Relaxed point defects in YSF (P4/nmm)

Each is one defect in a periodic cell, named by the atoms that it adds and removes. Nearby atoms may have rearranged, and its site needn't be the most stable one. Unless it was free, the lattice is the bulk crystal's, which may come from another functional.

One F vacancy (F15S16Y16, charge +1), relaxed in r2SCAN:
47
Lattice="0 7.553 -6.8224 7.553 0 -6.8224 -7.553 0 -6.8224" pbc="T T T"
S -0.987 6.602 -18.03
S 0.94 4.762 -16.08
Y -0.928 2.827 -15.179
Y -0.963 6.614 -15.179
Y 2.83 6.633 -15.199
F 2.832 4.734 -13.679
F -0.96 0.942 -13.615
F -2.832 2.835 -13.646
F 0.982 2.791 -13.645
F -0.943 4.72 -13.647
F -6.577 6.644 -13.648
F -2.869 6.643 -13.647
F 0.942 6.609 -13.646
F 4.72 6.608 -13.646
Y -2.838 4.739 -12.114
Y 0.948 4.704 -12.114
Y 4.714 4.709 -12.12
Y 0.824 0.942 -12
S 2.834 2.76 -11.321
S -4.722 2.858 -11.252
S 2.831 6.584 -11.253
S -4.723 6.682 -11.324
S -0.985 2.837 -11.212
S -0.904 6.604 -11.213
S 0.936 4.678 -9.263
S 4.723 4.68 -9.258
S -2.827 4.764 -9.262
S 0.919 0.945 -9.218
S 4.743 0.945 -9.218
S -2.908 0.947 -9.148
Y -4.718 2.95 -8.47
Y 2.829 6.49 -8.47
Y -0.959 2.826 -8.35
Y 2.834 2.809 -8.376
Y -0.932 6.616 -8.351
F 2.828 4.707 -6.857
F -0.932 0.946 -6.791
F 2.831 0.945 -6.823
F -2.865 2.803 -6.823
F 0.941 2.835 -6.824
F -0.944 4.722 -6.825
Y 0.965 0.943 -5.271
Y 4.697 0.946 -5.271
Y 0.949 4.736 -5.298
Y -2.714 0.948 -5.176
S -0.902 2.842 -4.385
S 1.016 0.943 -2.328

One F vacancy (F15S16Y16, charge -1), loosely relaxed in r2SCAN:
47
Lattice="0 7.553 -6.8224 7.553 0 -6.8224 -7.553 0 -6.8224" pbc="T T T"
S -0.952 6.605 -18.054
S 0.94 4.735 -16.065
Y -0.941 2.837 -15.208
Y -0.952 6.605 -15.21
Y 2.835 6.599 -15.207
Y -4.726 6.614 -15.148
F 0.924 2.852 -13.646
F -0.944 4.722 -13.648
F 2.833 4.736 -13.638
F -2.815 6.59 -13.646
F 0.943 6.609 -13.648
F 4.72 6.609 -13.647
Y 0.95 0.938 -12.146
Y -2.824 4.727 -12.084
Y 0.933 4.72 -12.084
Y 4.731 4.721 -12.078
S 2.823 2.828 -11.274
S -4.716 6.615 -11.276
S -4.721 2.822 -11.217
S -0.959 2.837 -11.228
S -0.931 6.608 -11.228
S 2.83 6.621 -11.218
S 0.958 0.942 -9.252
S 4.705 0.947 -9.253
S -2.845 0.94 -9.196
S -2.829 4.727 -9.238
S 0.937 4.713 -9.238
S 4.726 4.704 -9.242
Y -0.947 2.838 -8.392
Y 2.83 2.843 -8.384
Y -0.944 6.602 -8.393
Y -4.715 2.824 -8.322
F -0.93 0.945 -6.83
F 2.832 0.945 -6.824
F 6.592 0.942 -6.832
F 0.943 2.833 -6.823
F 4.72 2.834 -6.823
F -2.814 2.854 -6.823
F -0.945 4.721 -6.826
F 2.829 4.705 -6.815
F 0.924 6.591 -6.827
Y 0.933 0.944 -5.265
Y 4.731 0.942 -5.263
Y -2.841 0.952 -5.323
Y 0.931 4.726 -5.257
S -0.936 2.836 -4.408
S 0.954 0.951 -2.373

One Y vacancy (F16S16Y15, charge -3), loosely relaxed in r2SCAN:
47
Lattice="0 7.553 -6.8224 7.553 0 -6.8224 -7.553 0 -6.8224" pbc="T T T"
S -0.984 6.573 -18.063
S 0.94 4.742 -16.086
Y -0.931 6.617 -15.213
Y 2.819 6.612 -15.233
Y -0.931 2.819 -15.142
Y -4.738 6.619 -15.143
F 0.943 2.973 -13.762
F -0.96 4.738 -13.655
F 2.842 4.738 -13.65
F -2.817 6.594 -13.658
F 4.701 6.596 -13.656
F 0.942 6.568 -13.615
Y 0.944 4.61 -12.089
Y -2.833 4.723 -12.046
Y 4.721 4.722 -12.043
S -4.725 2.825 -11.213
S -0.988 2.869 -11.238
S 2.87 2.865 -11.241
S -4.682 6.571 -11.238
S -0.941 6.616 -11.211
S 2.823 6.617 -11.217
S -2.811 0.941 -9.264
S 4.692 0.946 -9.263
S 0.946 4.692 -9.265
S -2.835 4.719 -9.19
S 4.717 4.718 -9.209
S 0.944 0.944 -9.144
Y -0.936 2.824 -8.41
Y 2.816 2.821 -8.389
Y -4.739 2.816 -8.316
Y -0.926 6.622 -8.316
F -4.581 0.943 -6.943
F 6.467 0.943 -6.944
F 0.943 6.467 -6.939
F -0.985 0.943 -6.797
F 2.869 0.942 -6.796
F -2.815 2.843 -6.83
F 4.701 2.844 -6.833
F 0.942 2.871 -6.792
F -0.957 4.701 -6.83
F 2.844 4.702 -6.831
Y -2.944 0.945 -5.27
Y 0.941 0.943 -5.287
Y 4.831 0.937 -5.27
Y 0.937 4.832 -5.266
S -0.939 2.821 -4.394
S 0.942 0.945 -2.425

One Y vacancy (F16S16Y15, charge -2, atomic moments summing to 0.7 μB), loosely relaxed in r2SCAN:
47
Lattice="0 7.553 -6.8224 7.553 0 -6.8224 -7.553 0 -6.8224" pbc="T T T"
S -0.979 6.573 -18.072
S 0.934 4.754 -16.086
Y -0.956 6.602 -15.186
Y 2.839 6.606 -15.225
Y -0.93 2.813 -15.133
Y -4.737 6.627 -15.132
F 0.948 2.979 -13.767
F 2.843 4.737 -13.657
F 4.703 6.597 -13.652
F -2.848 2.848 -13.64
F -4.705 4.705 -13.642
F -0.963 4.734 -13.64
F -2.822 6.59 -13.636
F 0.941 6.586 -13.632
Y 0.955 4.621 -12.106
Y 4.718 4.717 -12.069
Y -2.836 4.718 -12.02
S 2.86 2.865 -11.25
S -4.729 2.829 -11.208
S -0.955 2.847 -11.238
S -4.71 6.595 -11.239
S -0.941 6.61 -11.209
S 2.82 6.616 -11.22
S -2.802 0.933 -9.263
S 4.688 0.951 -9.263
S 0.951 4.688 -9.264
S 0.942 0.941 -9.165
S -2.834 4.72 -9.191
S 4.718 4.719 -9.2
Y -0.953 2.833 -8.404
Y 2.839 2.834 -8.365
Y -4.739 2.81 -8.321
Y -0.929 6.629 -8.318
F -4.577 0.948 -6.94
F 6.463 0.939 -6.939
F 0.938 6.461 -6.943
F -0.967 0.941 -6.807
F 2.852 0.945 -6.806
F -2.818 2.843 -6.833
F 0.943 2.852 -6.811
F -0.958 4.702 -6.834
Y 0.942 0.945 -5.274
Y 4.817 0.935 -5.28
Y -2.931 0.958 -5.28
Y 0.931 4.817 -5.283
S -0.934 2.824 -4.397
S 0.942 0.942 -2.429

One interstitial F atom (F17S16Y16, charge +1), loosely relaxed in r2SCAN:
49
Lattice="0 7.553 -6.8224 7.553 0 -6.8224 -7.553 0 -6.8224" pbc="T T T"
S -1.011 6.619 -18.021
S 0.866 4.739 -15.972
Y 2.753 6.634 -15.183
Y -1.061 6.709 -15.203
Y -0.991 2.86 -15.15
Y -4.876 6.517 -15.068
F 2.775 4.738 -13.601
F 0.866 6.643 -13.591
F 4.647 6.594 -13.636
F 0.854 2.843 -13.526
F -0.988 4.645 -13.488
F -2.852 6.529 -13.443
Y 0.925 0.932 -12.07
Y 0.941 4.809 -12.069
Y 4.662 4.734 -12.011
Y -2.921 4.759 -12.038
S -4.794 2.849 -11.188
S -1.115 2.761 -11.19
S 2.774 2.862 -11.199
S -4.798 6.625 -11.173
S -0.967 6.634 -11.164
S 2.83 6.67 -11.149
S -2.232 1.624 -9.862
S 0.919 0.994 -9.203
S 4.666 0.961 -9.194
S 0.868 4.715 -9.227
S 4.678 4.722 -9.171
S -2.869 4.784 -9.192
F -3.171 0.197 -8.57
Y 2.798 2.84 -8.371
Y -4.748 2.886 -8.354
Y -1.005 6.656 -8.366
Y -0.879 2.974 -8.098
F 2.736 0.946 -6.813
F -4.775 0.962 -6.77
F -1.07 0.959 -6.845
F 6.558 0.955 -6.816
F -2.899 2.811 -6.849
F 4.64 2.844 -6.812
F 2.739 4.716 -6.766
F 0.87 6.609 -6.766
F 0.928 2.849 -6.729
F -0.993 4.786 -6.731
Y 4.615 0.913 -5.484
Y -2.9 0.932 -5.228
Y 0.891 0.958 -5.185
Y 0.882 4.731 -5.155
S -1.015 2.832 -4.391
S 0.933 0.979 -2.349

One interstitial F atom (F17S16Y16, charge -1), loosely relaxed in r2SCAN:
49
Lattice="0 7.553 -6.8224 7.553 0 -6.8224 -7.553 0 -6.8224" pbc="T T T"
S -0.986 6.653 -18.043
S 0.905 4.757 -16.061
Y -0.99 2.861 -15.193
Y -0.929 6.652 -15.214
Y 2.806 6.657 -15.147
F 2.79 4.714 -13.652
F -2.857 2.851 -13.625
F 0.727 2.923 -13.609
F -0.937 4.653 -13.625
F 0.879 6.637 -13.644
F 4.693 6.629 -13.639
F -4.398 7.237 -13.581
F -2.297 6.555 -13.485
Y 0.958 1.015 -12.124
Y 0.885 4.723 -12.101
Y 4.706 4.721 -12.06
Y -2.829 4.786 -12.1
S -4.746 2.862 -11.25
S 2.795 6.64 -11.343
S -0.997 2.847 -11.178
S 2.804 2.929 -11.075
S -4.761 6.629 -11.074
S -0.919 6.654 -11.123
S -2.884 0.963 -9.177
S 0.919 0.987 -9.235
S 4.69 0.975 -9.242
S 0.858 4.713 -9.238
S -2.844 4.769 -9.235
S 4.713 4.766 -9.2
Y 2.721 6.526 -8.627
Y -4.735 2.939 -8.443
Y 2.806 2.848 -8.312
Y -0.972 2.86 -8.336
Y -0.994 6.65 -8.323
F -0.912 1.048 -6.808
F 2.794 0.981 -6.817
F 6.537 0.983 -6.805
F 0.917 2.878 -6.806
F -2.733 2.951 -6.803
F 2.799 4.703 -6.819
F -0.963 4.76 -6.8
F 0.78 6.623 -6.79
F -4.823 1.792 -6.626
Y -2.945 0.926 -5.384
Y 0.926 4.786 -5.271
Y 0.876 0.993 -5.235
Y 4.708 0.989 -5.245
S -0.968 2.864 -4.389
S 0.934 0.993 -2.353

One interstitial S atom (F16S17Y16, charge -2), loosely relaxed in r2SCAN:
49
Lattice="0 7.553 -6.8224 7.553 0 -6.8224 -7.553 0 -6.8224" pbc="T T T"
S -0.929 6.629 -18.039
S 1.007 4.702 -16.122
Y -0.917 2.862 -15.323
Y 2.829 6.594 -15.264
Y -0.819 6.672 -15.194
F 0.731 2.768 -13.827
F -2.767 2.827 -13.652
F 2.823 4.851 -13.718
F 0.965 6.647 -13.689
F 4.7 6.634 -13.665
F -0.869 4.718 -13.593
F -2.683 6.549 -13.646
Y 0.895 0.809 -12.302
S 2.855 2.5 -12.318
Y -2.782 4.725 -12.144
Y 0.979 4.658 -12.03
Y 4.679 4.676 -11.99
S -4.721 2.842 -11.346
S -0.919 2.797 -11.267
S -4.719 6.565 -11.3
S -0.939 6.619 -11.262
S 2.833 6.748 -11.35
S 2.809 3.996 -10.253
S -2.817 0.926 -9.297
S 1.038 1.009 -9.341
S 4.648 1.015 -9.337
S -2.901 4.708 -9.301
S 0.551 4.888 -9.165
S 5.087 4.858 -9.15
Y 2.827 6.377 -8.692
Y -0.94 2.86 -8.471
Y -1.1 6.659 -8.386
Y -4.702 2.742 -8.272
Y 2.859 2.782 -8.114
F -4.773 0.414 -7.109
F -2.619 2.786 -7.035
F -0.864 0.933 -6.882
F 6.529 0.91 -6.862
F 2.838 4.754 -6.911
F 2.839 0.885 -6.844
F 0.909 2.835 -6.845
F -1.022 4.714 -6.755
F 0.766 6.519 -6.809
Y -2.791 0.812 -5.424
Y 4.745 0.949 -5.273
Y 0.931 0.956 -5.267
Y 0.89 4.729 -5.308
S -0.968 2.796 -4.471
S 0.908 0.928 -2.474

One interstitial Y atom (F16S16Y17, charge +3), loosely relaxed in r2SCAN:
49
Lattice="0 7.553 -6.8224 7.553 0 -6.8224 -7.553 0 -6.8224" pbc="T T T"
S -0.943 6.61 -17.925
S 1.038 4.625 -15.942
Y -0.929 2.836 -15.181
Y -4.717 6.625 -15.181
Y 2.829 6.593 -15.183
Y -0.946 6.609 -15.126
F -2.659 2.833 -13.723
F -4.722 4.895 -13.724
F -0.91 0.883 -13.602
F -0.908 4.782 -13.587
F -6.67 6.645 -13.602
F -2.773 6.645 -13.587
F 0.882 6.573 -13.589
F 4.781 6.575 -13.6
F 0.751 2.826 -13.396
F 2.836 4.916 -13.396
Y -2.757 4.798 -12.217
Y 0.869 0.871 -11.911
Y 0.876 4.789 -11.874
Y 4.795 4.797 -11.908
S 2.832 2.833 -11.255
S -1.041 2.828 -11.154
S -4.727 6.513 -11.153
S 2.836 6.708 -11.153
S -0.944 6.609 -11.075
Y -4.722 2.83 -9.812
S 0.937 0.939 -9.172
S 4.73 0.935 -9.169
S 0.934 4.731 -9.169
S 4.727 4.727 -9.172
S -2.929 1.04 -9.119
S -2.935 4.618 -9.116
Y -0.962 2.829 -8.36
Y 2.833 2.833 -8.29
Y -0.945 6.609 -8.291
Y -4.719 2.835 -7.113
F 2.831 0.769 -6.903
F 0.768 2.832 -6.903
F -0.982 0.883 -6.766
F -0.979 4.784 -6.778
F -4.728 0.752 -6.575
F -2.638 2.839 -6.573
Y 0.867 0.868 -5.398
Y 4.792 0.872 -5.392
Y 0.872 4.794 -5.391
S 2.832 2.833 -5.328
Y -2.766 0.877 -5.051
S -0.846 2.838 -4.331
S 1.043 1.044 -2.296

F in place of one S atom (F17S15Y16, charge +1), loosely relaxed in r2SCAN:
48
Lattice="0 7.553 -6.8224 7.553 0 -6.8224 -7.553 0 -6.8224" pbc="T T T"
S -0.869 6.672 -17.988
S 0.945 4.718 -16.064
Y -0.958 2.803 -15.224
Y -1.008 6.537 -15.167
Y 2.895 6.541 -15.16
Y -4.726 6.598 -15.227
F 0.946 6.666 -13.792
F 0.946 2.823 -13.683
F -0.953 4.699 -13.653
F -4.721 4.726 -13.633
F 2.843 4.698 -13.647
F -2.85 6.592 -13.638
F 4.742 6.59 -13.632
Y 0.94 0.945 -12.245
Y -2.843 4.704 -12.088
Y 0.942 4.695 -12.104
Y 4.735 4.705 -12.079
S -0.936 6.6 -11.275
S 2.828 6.602 -11.274
S -4.715 2.815 -11.238
S -0.893 2.78 -11.214
S 2.782 2.779 -11.212
S -4.792 6.673 -11.174
S -2.81 0.922 -9.248
S 4.692 0.923 -9.244
S -2.82 4.699 -9.244
S 0.946 4.716 -9.249
S 4.703 4.699 -9.245
F 0.951 1.413 -8.899
Y -4.7 2.803 -8.393
Y -0.893 2.797 -8.371
Y 2.786 2.798 -8.377
Y -0.938 6.596 -8.404
F -0.893 0.923 -6.908
F 2.791 0.926 -6.894
F 6.605 0.927 -6.855
F -4.715 0.929 -6.849
F -2.823 2.814 -6.815
F 4.714 2.818 -6.818
F 0.947 2.853 -6.802
F -0.94 4.725 -6.811
F 0.943 6.604 -6.847
Y -2.841 0.937 -5.273
Y 0.942 0.943 -5.286
Y 4.735 0.941 -5.278
Y 0.945 4.725 -5.268
S -0.949 2.818 -4.417
S 0.944 0.932 -2.435

F in place of one Y atom (F17S16Y15, charge +4), loosely relaxed in r2SCAN:
48
Lattice="0 7.553 -6.8224 7.553 0 -6.8224 -7.553 0 -6.8224" pbc="T T T"
S -1.02 6.584 -18.047
S 0.999 4.741 -16.123
Y -0.964 6.617 -15.332
Y -0.827 2.824 -15.154
Y -4.825 6.662 -15.159
Y 2.71 6.506 -14.985
F -1.173 4.762 -13.95
F 4.728 6.336 -13.929
F -2.881 6.595 -13.813
F 2.871 4.602 -13.709
F 0.882 6.636 -13.741
F 0.796 3.042 -13.553
F -4.737 4.815 -13.582
Y -2.847 4.853 -12.317
Y 4.828 4.808 -12.238
Y 0.993 4.72 -12.022
S -4.718 2.894 -11.292
S -0.902 6.597 -11.325
S 2.866 6.612 -11.318
F 0.966 1.275 -10.896
S -1.296 3.195 -10.925
S -4.289 6.962 -10.889
S 3.247 3.129 -10.834
S -2.443 4.368 -9.591
S 4.475 0.467 -9.515
S 4.412 4.301 -9.509
S -2.832 0.919 -9.265
S 0.938 1 -9.304
S 0.991 4.651 -9.22
Y -4.737 2.733 -8.387
Y -0.823 6.548 -8.365
Y -0.887 2.791 -8.19
Y 2.756 2.813 -8.09
F 6.209 0.922 -7.154
F -0.869 0.898 -6.923
F 2.833 0.882 -6.864
F -4.576 1.033 -6.852
F -2.799 2.912 -6.865
F 4.716 2.854 -6.879
F 0.965 6.492 -6.853
F 0.93 2.759 -6.783
F -0.901 4.686 -6.849
Y -2.725 1.029 -5.502
Y 0.97 0.938 -5.173
Y 4.762 0.965 -5.233
Y 0.853 4.772 -5.236
S -0.929 2.804 -4.41
S 0.944 0.943 -2.401

F in place of one Y atom (F17S16Y15, charge -2), loosely relaxed in r2SCAN:
48
Lattice="0 7.553 -6.8224 7.553 0 -6.8224 -7.553 0 -6.8224" pbc="T T T"
S -0.993 6.558 -18.047
S 0.911 4.73 -16.11
Y 2.79 6.566 -15.268
Y -0.96 2.75 -15.163
Y -4.804 6.584 -15.17
Y -0.929 6.626 -15.212
F 0.858 2.984 -13.834
F -1.074 4.691 -13.784
F -2.861 6.469 -13.792
F 4.683 6.59 -13.692
F 2.813 4.645 -13.587
F 0.909 6.501 -13.633
Y 4.821 4.821 -12.233
Y 0.985 4.529 -12.064
Y -2.849 4.707 -12.06
F 2.326 2.23 -12.029
S -0.99 2.861 -11.265
S -4.695 6.556 -11.262
S -0.979 6.569 -11.266
S -4.752 2.798 -11.227
S 2.813 6.602 -11.229
S 3.323 3.319 -10.698
S -2.817 0.911 -9.297
S 4.511 4.518 -9.3
S 0.892 4.648 -9.251
S 0.942 0.94 -9.16
S 4.651 0.89 -9.248
S -2.879 4.674 -9.176
Y -0.986 2.788 -8.446
Y -0.946 6.602 -8.366
Y -4.788 2.761 -8.335
Y 2.726 2.722 -8.128
F -4.563 0.84 -7.039
F 6.447 0.904 -6.949
F -0.963 4.68 -6.869
F 0.907 6.442 -6.948
F -1.056 0.911 -6.815
F 2.825 0.869 -6.758
F -2.911 2.815 -6.769
F 0.87 2.824 -6.759
F 4.67 2.799 -6.811
F 2.799 4.664 -6.812
Y 0.882 0.891 -5.265
Y 4.816 0.932 -5.256
Y 0.931 4.813 -5.254
Y -3.063 1.004 -5.238
S -0.954 2.814 -4.405
S 0.904 0.907 -2.451

F in place of one Y atom (F17S16Y15, charge -4), relaxed in r2SCAN:
48
Lattice="0 7.553 -6.8224 7.553 0 -6.8224 -7.553 0 -6.8224" pbc="T T T"
S -1.032 6.243 -17.914
S 0.965 4.753 -16.087
Y -0.946 2.86 -15.255
Y -4.753 6.617 -15.202
Y -0.943 6.615 -15.174
Y 2.818 6.658 -15.212
F 0.903 3.014 -13.807
F -0.974 4.768 -13.678
F 2.839 4.754 -13.664
F -2.849 6.601 -13.678
F -2.762 2.828 -13.642
F 0.935 6.574 -13.633
F 4.793 6.614 -13.644
F 0.082 0.936 -12.09
Y 0.958 4.652 -12.104
Y 4.662 4.69 -12.056
Y -2.892 4.753 -12.069
Y -1.968 0.947 -12.03
S 2.838 2.86 -11.257
S -4.711 6.578 -11.254
S -0.952 6.653 -11.25
S -4.733 2.853 -11.232
S 2.824 6.596 -11.245
S -1.033 3.199 -11.096
S -2.762 0.938 -9.301
S 4.635 0.947 -9.346
S 0.965 4.692 -9.27
S 0.878 0.949 -9.155
S 4.653 4.677 -9.195
S -2.891 4.76 -9.182
Y -4.759 2.83 -8.364
Y -0.953 2.827 -8.365
Y 2.811 2.773 -8.378
Y -0.945 6.587 -8.423
F 6.44 0.948 -7.284
F -4.589 0.946 -7.007
F 0.906 6.431 -6.989
F 2.793 0.939 -6.883
F -2.849 2.842 -6.854
F -0.972 4.676 -6.86
F -0.997 0.945 -6.801
F 0.93 2.867 -6.815
F 2.838 4.688 -6.846
Y -2.972 0.947 -5.298
Y 1.011 0.948 -5.295
Y 0.952 4.795 -5.294
S -0.953 2.785 -4.436
S 0.972 0.945 -2.487

F in place of one Y atom (F17S16Y15, charge +3, atomic moments summing to 0.7 μB), loosely relaxed in r2SCAN:
48
Lattice="0 7.553 -6.8224 7.553 0 -6.8224 -7.553 0 -6.8224" pbc="T T T"
S -1.03 6.58 -18.099
S 0.995 4.758 -16.135
Y -1.03 6.55 -15.341
Y -0.829 2.866 -15.157
Y -4.785 6.651 -15.172
Y 2.705 6.539 -14.96
F 4.725 6.347 -13.9
F 2.878 4.621 -13.755
F -1.007 4.739 -13.735
F -2.854 6.618 -13.73
F 0.875 6.655 -13.726
F 0.862 2.99 -13.625
F -4.741 4.824 -13.553
Y -2.84 4.841 -12.302
Y 0.968 4.69 -12.072
Y 4.781 4.767 -12.149
S -4.721 2.9 -11.267
S -0.907 6.608 -11.279
S 2.849 6.613 -11.347
S 3.055 2.969 -11.074
F 0.872 1.165 -10.907
S -1.294 3.181 -10.911
S -4.287 6.95 -10.846
S -2.436 4.356 -9.58
S 4.479 0.489 -9.503
S -2.83 0.911 -9.274
S 0.906 0.967 -9.306
S 4.618 4.585 -9.301
S 1.007 4.662 -9.242
Y -4.753 2.715 -8.376
Y 2.819 2.862 -8.261
Y -0.819 6.562 -8.343
Y -0.875 2.778 -8.176
F 6.211 0.947 -7.156
F -0.879 0.911 -6.892
F 2.839 0.935 -6.895
F -4.583 0.981 -6.886
F -2.802 2.902 -6.882
F 4.712 2.864 -6.873
F 0.966 6.485 -6.867
F 0.981 2.771 -6.825
F -0.917 4.669 -6.849
Y -2.77 1.041 -5.491
Y 4.746 0.957 -5.259
Y 0.838 4.76 -5.267
Y 0.956 0.95 -5.19
S -0.947 2.822 -4.404
S 0.935 0.942 -2.415

F in place of one Y atom (F17S16Y15, charge -3, atomic moments summing to 0.8 μB), loosely relaxed in r2SCAN:
48
Lattice="0 7.553 -6.8224 7.553 0 -6.8224 -7.553 0 -6.8224" pbc="T T T"
S -1.062 6.222 -17.832
S 0.99 4.74 -16.094
Y 2.84 6.644 -15.262
Y -0.913 2.854 -15.223
Y -4.738 6.64 -15.186
Y -0.902 6.638 -15.111
F 0.939 2.989 -13.789
F -0.951 4.767 -13.684
F 2.85 4.756 -13.683
F -2.819 6.613 -13.675
F 0.97 6.579 -13.621
F 4.806 6.619 -13.635
Y -2.519 0.961 -12.095
Y 0.952 4.638 -12.108
Y 4.655 4.659 -12.143
Y -2.855 4.772 -12.072
F -0.413 0.586 -11.824
S 2.848 2.862 -11.276
S -4.719 6.591 -11.276
S 2.865 6.629 -11.256
S -0.931 6.656 -11.256
S -4.683 2.831 -11.25
S -1.028 3.085 -11.211
S -2.75 0.945 -9.289
S 4.667 0.952 -9.344
S 0.979 4.715 -9.287
S 4.734 4.739 -9.253
S -2.845 4.763 -9.191
S 0.929 0.948 -9.139
Y -4.74 2.823 -8.357
Y 2.839 2.809 -8.42
Y -0.922 2.857 -8.437
Y -0.91 6.638 -8.392
F 6.435 0.998 -7.186
F -4.577 0.95 -6.986
F 0.918 6.456 -6.955
F -2.821 2.84 -6.873
F 4.733 2.872 -6.879
F 2.868 4.718 -6.88
F 2.909 0.946 -6.842
F -0.976 0.964 -6.804
F 0.971 2.884 -6.82
F -0.947 4.698 -6.845
Y -2.949 0.956 -5.297
Y 1.001 0.955 -5.313
Y 0.984 4.778 -5.308
S -0.928 2.81 -4.438
S 0.979 0.954 -2.48

S in place of one Y atom (F16S17Y15, charge +1), loosely relaxed in r2SCAN:
48
Lattice="0 7.553 -6.8224 7.553 0 -6.8224 -7.553 0 -6.8224" pbc="T T T"
S -0.809 6.815 -17.992
S 0.927 4.75 -16.114
Y 2.91 6.507 -15.263
Y -0.898 2.802 -15.201
Y -4.766 6.655 -15.203
Y -0.984 6.569 -15.103
F -2.835 2.88 -13.661
F 0.916 2.975 -13.739
F 2.855 4.714 -13.677
F -2.843 6.583 -13.67
F 0.949 6.635 -13.727
F -0.991 4.696 -13.612
F 4.714 6.557 -13.636
Y 0.971 4.704 -12.162
Y -2.91 4.777 -12.164
Y 4.645 4.653 -12.076
S 0.524 0.982 -11.295
S -4.717 2.818 -11.275
S -0.954 6.578 -11.272
S 2.822 6.615 -11.275
S -0.813 2.633 -11.153
S 2.783 2.817 -11.242
S -4.715 6.571 -11.229
S -2.799 0.949 -9.292
S 0.947 0.939 -9.273
S 4.699 0.938 -9.274
S -2.771 4.65 -9.277
S 0.918 4.683 -9.293
S 4.784 4.782 -9.33
Y 2.887 2.903 -8.435
Y -0.902 6.628 -8.354
Y -4.766 2.777 -8.348
Y -0.997 2.878 -8.255
F -4.591 0.931 -6.945
F -0.923 0.939 -6.87
F 2.773 0.944 -6.942
F 6.445 0.944 -6.885
F 0.95 2.812 -6.896
F 2.866 4.715 -6.893
F 0.936 6.456 -6.924
F -2.853 2.843 -6.809
F -0.989 4.748 -6.756
Y 4.634 0.937 -5.404
Y -2.936 0.931 -5.287
Y 0.911 0.951 -5.262
Y 0.98 4.752 -5.333
S -0.956 2.845 -4.448
S 0.932 0.939 -2.452

S in place of one Y atom (F16S17Y15, charge -1), loosely relaxed in r2SCAN:
48
Lattice="0 7.553 -6.8224 7.553 0 -6.8224 -7.553 0 -6.8224" pbc="T T T"
S -0.924 6.593 -17.958
S 0.948 4.751 -16.112
Y -0.905 2.81 -15.178
Y 2.88 6.567 -15.221
Y -4.748 6.654 -15.186
Y -0.979 6.576 -15.095
F 0.917 2.962 -13.758
F -0.967 4.743 -13.683
F -2.822 6.601 -13.68
F 0.95 6.633 -13.719
F 2.825 4.717 -13.649
F 4.717 6.598 -13.615
Y 0.919 4.64 -12.107
Y 4.647 4.664 -12.1
Y -2.82 4.765 -12.046
S 0.488 0.55 -11.346
S -4.731 2.811 -11.26
S 2.816 2.823 -11.257
S -0.932 6.643 -11.255
S 2.837 6.633 -11.267
S -1.079 3.033 -11.209
S -4.576 6.491 -11.217
S 0.879 0.9 -9.334
S -2.788 0.951 -9.294
S 4.705 0.958 -9.28
S 0.955 4.715 -9.278
S 4.761 4.767 -9.32
S -2.843 4.729 -9.161
Y 2.87 2.873 -8.451
Y -0.998 2.895 -8.394
Y -4.765 2.798 -8.336
Y -0.923 6.635 -8.344
F -4.586 0.932 -6.954
F 2.766 0.957 -6.952
F 6.455 0.937 -6.906
F -0.896 0.959 -6.901
F 0.952 2.809 -6.929
F 4.705 2.865 -6.887
F 2.869 4.709 -6.886
F 0.928 6.467 -6.911
F -2.84 2.832 -6.834
F -0.966 4.726 -6.798
Y -2.933 0.928 -5.282
Y 0.943 0.942 -5.289
Y 4.79 1.025 -5.297
Y 1.018 4.75 -5.33
S -0.939 2.838 -4.445
S 0.933 0.941 -2.443

S in place of one Y atom (F16S17Y15, charge -3), loosely relaxed in r2SCAN:
48
Lattice="0 7.553 -6.8224 7.553 0 -6.8224 -7.553 0 -6.8224" pbc="T T T"
S -0.953 6.596 -18.083
S 0.922 4.763 -16.139
Y -1.001 2.8 -15.253
Y -4.751 6.549 -15.252
Y -0.948 6.599 -15.191
Y 2.791 6.569 -15.245
F 0.764 3.034 -13.992
F -1.017 4.73 -13.678
F -2.82 6.531 -13.681
F 4.686 6.577 -13.664
F 2.801 4.645 -13.595
F 0.926 6.512 -13.616
Y 0.934 4.526 -12.089
Y -2.84 4.712 -12.052
Y 4.791 4.791 -12.112
S 1.961 1.96 -11.95
S -4.751 2.797 -11.228
S -1.066 2.887 -11.227
S -4.664 6.486 -11.225
S -0.967 6.587 -11.219
S 2.813 6.603 -11.249
S 3.135 3.134 -10.82
S -2.784 0.918 -9.318
S 4.645 0.894 -9.256
S 0.895 4.645 -9.257
S -2.874 4.678 -9.151
S 4.713 4.709 -9.233
S 0.942 0.938 -9.048
Y -0.979 2.791 -8.422
Y -4.788 2.76 -8.316
Y -0.942 6.606 -8.336
Y 2.783 2.783 -8.166
F -4.514 0.761 -7.168
F 6.444 0.933 -6.969
F 0.937 6.441 -6.967
F -1.04 0.923 -6.796
F 2.867 0.902 -6.757
F -2.905 2.801 -6.773
F 4.694 2.829 -6.833
F 0.904 2.865 -6.756
F -0.975 4.684 -6.839
F 2.833 4.692 -6.833
Y -3.025 0.933 -5.268
Y 0.9 0.9 -5.281
Y 4.824 0.937 -5.267
Y 0.94 4.821 -5.267
S -0.95 2.811 -4.426
S 0.905 0.902 -2.466
